Relaxed surfaces of ScHfSb (P4/nmm)

Miller indices refer to the conventional cell with roughly a = 4.2 Å, c = 7.8 Å. A slab's termination, or an adsorbate's site, needn't be the most stable one. Unless it was free, the lattice is the bulk crystal's, which may come from another functional.

A (111) slab (10 Hf, 10 Sb and 10 Sc atoms), relaxed in r2SCAN:
30
Lattice="5.9382 0 0 2.9691 8.3175 0 0 0 27.316" pbc="T T F"
Sb 5.938 0.459 7.396
Sc 2.969 0.851 7.817
Hf 4.525 6.292 8.157
Hf 7.352 6.292 8.157
Sc 5.938 3.302 8.567
Sb 2.969 3.724 8.587
Sb 5.938 7.739 10.345
Sc 2.969 8.126 10.397
Hf 4.454 5.162 10.894
Hf 7.423 5.162 10.894
Sc 2.969 2.198 11.309
Sb 5.938 2.582 11.472
Sb 2.969 6.651 13.067
Sc 5.938 7.057 13.243
Hf 1.487 4.078 13.658
Hf 4.452 4.078 13.658
Sc 5.938 1.099 14.073
Sb 2.969 1.505 14.249
Sb 5.938 5.574 15.844
Sc 2.969 5.958 16.007
Hf 1.485 2.994 16.422
Hf 4.454 2.994 16.422
Sc 2.969 0.03 16.919
Sb 5.938 0.417 16.971
Sb 2.969 4.432 18.729
Sc 5.938 4.853 18.749
Hf 1.413 1.864 19.159
Hf 4.525 1.864 19.159
Sc 2.969 7.304 19.499
Sb 5.938 7.697 19.92

A (211) slab (12 Hf, 12 Sb and 12 Sc atoms), relaxed in r2SCAN:
36
Lattice="8.8315 0 0 3.9928 8.4979 0 0 0 25.6189" pbc="T T F"
Sc 5.776 7.131 7.801
Hf 11.381 6.529 7.99
Sb 8.457 5.901 8.127
Sb 2.452 1.476 8.207
Hf 8.397 0.618 8.729
Sc 5.102 0.148 9.039
Hf 9.42 3.436 9.444
Sc 3.806 3.908 9.355
Sb 6.495 2.672 9.827
Sb 4.405 6.676 10.285
Hf 10.316 5.977 10.636
Sc 7.048 5.481 10.804
Sc 1.795 0.692 11.088
Hf 7.338 0.175 11.457
Sb 8.387 7.961 11.856
Sb 2.423 3.502 11.957
Hf 8.347 2.855 12.241
Sc 5.074 2.322 12.526
Sc 3.758 5.977 13.093
Hf 9.316 5.444 13.378
Sb 6.408 4.797 13.661
Sb 0.445 0.339 13.763
Hf 10.325 8.125 14.162
Sc 7.036 7.607 14.531
Sc 1.784 2.818 14.815
Hf 7.347 2.322 14.983
Sb 4.427 1.624 15.334
Sb 11.168 5.627 15.792
Hf 8.243 4.863 16.175
Sc 5.025 4.391 16.264
Sc 12.561 8.151 16.58
Hf 9.266 7.681 16.89
Sb 6.38 6.823 17.412
Sb 9.206 2.398 17.492
Hf 6.282 1.77 17.629
Sc 3.055 1.168 17.818

A (223) slab (16 Hf, 16 Sb and 16 Sc atoms), relaxed in r2SCAN:
48
Lattice="5.9382 0 0 2.9691 17.9109 0 0 0 24.4303" pbc="T T F"
Sb 2.969 17.689 7.395
Sc 5.938 12.318 7.745
Sb 2.969 12.546 7.693
Hf 4.514 15.14 7.758
Hf 7.363 15.14 7.758
Sc 2.969 0.089 7.874
Sb 2.969 7.837 8.668
Sc 5.938 2.331 9.066
Sb 2.969 2.738 9.144
Hf 1.409 5.306 9.129
Hf 4.529 5.306 9.129
Sc 5.938 8.144 9.181
Sc 2.969 10.488 10.046
Hf 4.457 13.529 10.246
Hf 7.419 13.529 10.246
Sb 5.938 16.172 10.154
Sc 2.969 16.541 10.26
Sb 5.938 10.853 10.367
Sb 5.938 6.398 11.535
Sc 2.969 0.821 11.553
Sc 2.969 6.76 11.566
Hf 1.486 3.791 11.666
Hf 4.452 3.791 11.666
Sb 5.938 1.151 11.798
Sb 2.969 14.641 12.633
Hf 4.455 12.001 12.764
Hf 7.421 12.001 12.764
Sc 5.938 9.032 12.864
Sb 2.969 9.394 12.895
Sc 5.938 14.971 12.877
Sb 2.969 4.939 14.063
Hf 1.488 2.263 14.184
Hf 4.45 2.263 14.184
Sc 2.969 17.161 14.17
Sb 5.938 17.531 14.276
Sc 5.938 5.304 14.385
Sc 2.969 7.648 15.25
Hf 4.378 10.486 15.301
Hf 7.498 10.486 15.301
Sb 5.938 13.054 15.287
Sc 2.969 13.461 15.364
Sb 5.938 7.955 15.763
Sc 5.938 15.703 16.556
Hf 1.544 0.652 16.672
Hf 4.394 0.652 16.672
Sb 5.938 3.246 16.737
Sc 2.969 3.474 16.686
Sb 2.969 16.014 17.036

A (221) slab (32 Hf, 32 Sb and 32 Sc atoms), relaxed in r2SCAN:
96
Lattice="5.9382 0 0 0 31.6401 0 0 0 26.6654" pbc="T T F"
Hf 1.477 31.051 7.641
Hf 4.462 31.051 7.641
Sb 2.969 9.422 7.791
Sb 0 25.304 7.832
Sc 0 9.953 8.207
Sc 2.969 25.746 8.188
Sb 0 12.894 8.451
Sb 2.969 28.65 8.535
Sc 2.969 12.255 8.573
Sc 0 28.269 8.577
Hf 1.418 7.146 9.001
Hf 4.52 7.146 9.001
Hf 1.553 23.003 9.013
Hf 4.385 23.003 9.013
Sb 2.969 17.142 9.23
Sb 0 1.371 9.316
Sc 2.969 1.637 9.511
Sc 0 17.606 9.536
Sb 2.969 4.682 9.822
Sb 0 20.549 9.834
Sc 0 4.326 9.947
Sc 2.969 20.127 9.934
Hf 1.485 14.749 10.265
Hf 4.454 14.749 10.265
Hf 1.482 30.53 10.484
Hf 4.456 30.53 10.484
Sb 0 8.952 10.912
Sc 2.969 9.389 10.862
Sb 2.969 24.796 10.937
Sc 0 25.18 10.903
Sc 0 11.866 11.328
Sb 2.969 12.324 11.435
Sc 2.969 27.678 11.448
Sb 0 28.09 11.536
Hf 1.483 6.519 11.889
Hf 4.455 6.519 11.889
Hf 1.487 22.353 11.895
Hf 4.452 22.353 11.895
Sb 0 16.56 12.222
Sb 2.969 0.76 12.346
Sc 2.969 17.005 12.289
Sc 0 1.17 12.401
Sc 0 19.477 12.744
Sc 2.969 3.688 12.778
Sb 0 4.077 12.921
Sb 2.969 19.905 12.896
Hf 1.482 14.156 13.278
Hf 4.456 14.156 13.278
Hf 1.487 29.961 13.388
Hf 4.451 29.961 13.388
Sb 2.969 8.399 13.744
Sb 0 24.212 13.769
Sc 0 8.789 13.887
Sc 2.969 24.64 13.922
Sc 2.969 11.307 14.265
Sb 0 11.716 14.319
Sc 0 27.112 14.376
Sb 2.969 27.557 14.443
Hf 1.486 5.958 14.776
Hf 4.452 5.958 14.776
Hf 1.482 21.763 14.77
Hf 4.456 21.763 14.77
Sb 2.969 16.026 15.13
Sb 0 0.153 15.231
Sc 0 16.438 15.217
Sc 2.969 0.611 15.337
Sb 0 19.321 15.728
Sc 0 3.088 15.803
Sb 2.969 3.525 15.754
Sc 2.969 18.937 15.763
Hf 1.487 13.586 16.181
Hf 4.451 13.586 16.181
Hf 1.485 29.368 16.401
Hf 4.454 29.368 16.401
Sc 2.969 8.151 16.718
Sc 0 23.99 16.731
Sb 0 7.795 16.844
Sb 2.969 23.568 16.831
Sc 2.969 26.511 17.13
Sc 0 10.839 17.155
Sb 2.969 11.106 17.35
Sb 0 26.975 17.435
Hf 1.551 5.331 17.664
Hf 4.387 5.331 17.664
Hf 1.416 21.114 17.652
Hf 4.523 21.114 17.652
Sc 0 0.222 18.092
Sb 0 15.467 18.13
Sc 2.969 15.848 18.089
Sb 2.969 31.222 18.214
Sc 2.969 2.524 18.458
Sc 0 18.371 18.477
Sb 2.969 18.813 18.833
Sb 0 3.055 18.874
Hf 1.493 13.065 19.024
Hf 4.446 13.065 19.024

A (113) slab (12 Hf, 12 Sb and 12 Sc atoms), relaxed in r2SCAN:
36
Lattice="5.9382 0 0 2.9691 11.8197 0 0 0 26.8017" pbc="T T F"
Sb 2.969 0.483 7.748
Sc 5.938 0.268 7.757
Hf 1.424 2.932 8.611
Hf 4.514 2.932 8.611
Sb 2.969 5.457 9.03
Sc 5.938 5.597 9.628
Sc 5.938 9.847 9.568
Sb 2.969 9.898 9.761
Hf 1.489 0.652 10.506
Hf 4.449 0.652 10.506
Sb 5.938 3.173 11.221
Sc 2.969 7.332 11.347
Sc 2.969 3.517 11.439
Sb 5.938 7.677 11.715
Hf 4.451 10.222 12.425
Hf 7.425 10.222 12.425
Sb 2.969 0.943 13.128
Sc 5.938 5.156 13.336
Sc 5.938 1.216 13.465
Sb 2.969 5.429 13.674
Hf 4.456 7.969 14.377
Hf 7.421 7.969 14.377
Sb 2.969 10.514 15.087
Sc 2.969 2.854 15.363
Sc 5.938 10.859 15.455
Sb 5.938 3.199 15.58
Hf 1.489 5.72 16.295
Hf 4.449 5.72 16.295
Sb 5.938 8.293 17.041
Sc 5.938 0.774 17.174
Sc 2.969 8.344 17.234
Sb 2.969 0.915 17.772
Hf 1.424 3.44 18.19
Hf 4.514 3.44 18.19
Sc 5.938 6.103 19.045
Sb 2.969 5.889 19.054

A (311) slab (16 Hf, 16 Sb and 16 Sc atoms), relaxed in r2SCAN:
48
Lattice="8.8315 0 0 -2.8424 11.8508 0 0 0 25.8866" pbc="T T F"
Sc -1.035 10.094 7.856
Sb 1.638 8.808 7.997
Hf 4.539 9.481 7.967
Sb 2.479 1.002 8.616
Hf 8.423 0.107 9.028
Sc 5.73 6.727 9.007
Hf 2.525 6.137 9.057
Sb -0.413 5.444 9.205
Sc 2.271 11.425 9.256
Sc 3.843 3.31 10.028
Hf 0.623 2.829 10.069
Sb 6.405 9.313 10.25
Sb 6.517 1.983 10.356
Hf 3.479 8.554 10.516
Sc 0.215 8.016 10.579
Sc -1.02 11.697 11.355
Sb 4.383 5.893 11.46
Hf 1.471 5.175 11.621
Sc 7.058 4.628 11.746
Hf 4.492 11.125 11.655
Sb 1.55 10.335 11.954
Sb 2.458 2.517 12.565
Hf 8.387 1.822 12.755
Sc 5.736 8.157 12.911
Sc 5.092 1.248 12.975
Hf 2.441 7.583 13.132
Sb -0.462 6.888 13.322
Sb -2.396 10.922 13.932
Sc 3.77 4.777 14.14
Hf 3.493 10.132 14.232
Hf 0.525 4.231 14.266
Sb 6.445 3.513 14.426
Sc 0.174 9.559 14.532
Sc 1.782 1.39 15.307
Hf 7.349 0.852 15.37
Sb 4.311 7.422 15.531
Sb 4.423 0.092 15.637
Hf 1.373 6.576 15.817
Sc 6.985 6.096 15.859
Sc 5.714 9.832 16.631
Sb 2.409 3.962 16.682
Hf -0.528 3.269 16.83
Sc 5.098 2.679 16.88
Hf 2.405 9.298 16.858
Sb -0.483 8.404 17.27
Sb 0.359 0.597 17.889
Hf 3.447 11.775 17.92
Sc 0.189 11.162 18.03

A (112) slab (10 Hf, 10 Sb and 10 Sc atoms), relaxed in r2SCAN:
30
Lattice="5.9382 0 0 0 9.7789 0 0 0 25.2961" pbc="T T F"
Sc 0 1.665 7.674
Sb 2.969 1.884 7.669
Sb 2.969 7.013 7.939
Hf 1.424 4.455 8.021
Hf 4.515 4.455 8.021
Sc 0 7.267 8.469
Sc 2.969 9.374 9.762
Sb 0 9.719 10.109
Hf 1.486 2.589 10.316
Hf 4.452 2.589 10.316
Sb 0 5.208 10.522
Sc 2.969 5.577 10.669
Sc 0 7.588 12.206
Sb 2.969 7.926 12.456
Hf 1.484 0.764 12.648
Hf 4.455 0.764 12.648
Sb 2.969 3.381 12.84
Sc 0 3.719 13.09
Sc 2.969 5.73 14.627
Sb 0 6.099 14.774
Hf 1.486 8.718 14.98
Hf 4.452 8.718 14.98
Sb 0 1.588 15.187
Sc 2.969 1.933 15.534
Sc 0 4.04 16.827
Hf 1.424 6.852 17.275
Hf 4.515 6.852 17.275
Sb 2.969 4.294 17.357
Sb 2.969 9.423 17.627
Sc 0 9.642 17.622

A (100) slab (8 Hf, 8 Sb and 8 Sc atoms), relaxed in r2SCAN:
24
Lattice="4.1989 0 0 0 7.7695 0 0 0 29.6963" pbc="T T F"
Sb 1.05 2.103 7.386
Hf 3.149 7.696 7.47
Sc 1.05 5.126 7.573
Sc 3.149 2.552 9.479
Sb 3.149 5.536 9.603
Hf 1.05 7.703 9.561
Sb 1.05 2.156 11.647
Sc 1.05 5.115 11.724
Hf 3.149 7.725 11.677
Hf 1.05 0 13.787
Sc 3.149 2.629 13.768
Sb 3.149 5.584 13.82
Hf 3.149 0 15.91
Sb 1.05 2.186 15.877
Sc 1.05 5.14 15.929
Hf 1.05 0.044 18.019
Sc 3.149 2.654 17.972
Sb 3.149 5.613 18.049
Hf 3.149 0.066 20.136
Sb 1.05 2.234 20.093
Sc 1.05 5.217 20.217
Sc 3.149 2.644 22.123
Hf 1.05 0.073 22.227
Sb 3.149 5.666 22.31

A (221) slab (16 Hf, 16 Sb and 16 Sc atoms), relaxed in r2SCAN with the first 19 atoms held:
48
Lattice="5.9382 0 0 2.9691 15.8201 0 0 0 26.2576" pbc="T T F"
Sc 2.969 9.399 10.914
Sc 5.938 11.823 11.377
Sb 2.969 12.293 11.467
Hf 1.485 6.517 11.875
Hf 4.454 6.517 11.875
Sb 2.969 0.741 12.282
Sc 5.938 1.21 12.372
Sc 2.969 3.635 12.835
Sb 5.938 4.104 12.925
Hf 4.454 14.148 13.333
Hf 7.423 14.148 13.333
Sb 2.969 8.373 13.741
Sc 5.938 8.842 13.83
Sc 2.969 11.266 14.293
Sb 5.938 11.735 14.383
Hf 1.485 5.96 14.791
Hf 4.454 5.96 14.791
Sb 5.938 0.184 15.199
Sc 2.969 0.653 15.288
Hf 4.445 15.241 7.592
Hf 7.431 15.241 7.592
Sb 2.969 9.468 7.824
Sc 5.938 9.917 8.159
Sc 2.969 12.446 8.52
Sb 5.938 12.832 8.479
Hf 1.423 7.156 8.987
Hf 4.515 7.156 8.987
Sb 5.938 1.378 9.281
Sc 2.969 1.648 9.459
Sb 2.969 4.684 9.829
Sc 5.938 4.333 9.94
Hf 4.451 14.716 10.429
Hf 7.425 14.716 10.429
Sb 5.938 8.953 10.889
Sc 5.938 3.108 15.802
Sb 2.969 3.542 15.778
Hf 4.455 13.566 16.337
Hf 7.422 13.566 16.337
Sc 2.969 8.202 16.713
Sb 5.938 7.791 16.801
Sc 5.938 10.722 17.082
Sb 2.969 11.18 17.369
Hf 1.553 5.35 17.683
Hf 4.385 5.35 17.683
Sc 5.938 0.228 18.057
Sb 5.938 15.41 18.161
Sc 2.969 2.527 18.466
Sb 5.938 3.057 18.87

A (215) slab (18 Hf, 18 Sb and 18 Sc atoms), relaxed in r2SCAN:
54
Lattice="9.3891 0 0 0 12.1869 0 0 0 27.327" pbc="T T F"
Sb 8.941 9.648 7.514
Sc 2.274 10.448 8.038
Sb 5.159 10.966 8.589
Hf 1.247 7.556 8.773
Sc 7.955 11.946 9.069
Hf 4.052 8.227 9.252
Hf 7.091 8.899 9.683
Sb 1.392 0.451 9.887
Sb 6.097 6.167 10.086
Sc 4.289 1.16 10.233
Sc 3.198 5.399 10.159
Hf 0.428 9.77 10.486
Sb 7.066 1.872 11.035
Hf 3.297 10.483 11.021
Sc 8.875 6.63 11.196
Sc 0.475 2.929 11.348
Hf 6.141 11.144 11.514
Sb 2.272 7.717 11.579
Sb 3.315 3.258 12.207
Hf 8.907 11.98 12.231
Sc 5.146 8.024 12.324
Sc 6.079 4.368 12.464
Sb 7.949 9.079 12.677
Hf 2.355 0.456 12.802
Hf 5.198 1.132 13.339
Sb 8.881 4.784 13.471
Sc 2.372 5.695 13.652
Sc 1.384 9.606 13.675
Sb 4.264 10.517 13.856
Hf 7.946 1.982 13.988
Hf 1.4 2.658 14.525
Sb 5.195 6.222 14.65
Sc 7.066 10.933 14.863
Sc 7.999 7.277 15.003
Hf 4.237 3.321 15.096
Sb 0.441 12.043 15.12
Sb 1.483 7.584 15.748
Hf 7.004 4.157 15.813
Sc 3.281 0.185 15.979
Sc 4.27 8.671 16.131
Sb 6.079 1.242 16.292
Hf 0.459 4.818 16.306
Hf 3.327 5.53 16.841
Sc 8.855 1.954 17.094
Sb 7.047 9.134 17.241
Sc 0.558 9.902 17.168
Sb 2.364 2.663 17.44
Hf 6.054 6.402 17.644
Hf 9.093 7.074 18.075
Sc 5.19 3.355 18.258
Hf 2.509 7.745 18.554
Sb 7.985 4.335 18.738
Sc 1.481 4.853 19.289
Sb 4.204 5.653 19.813
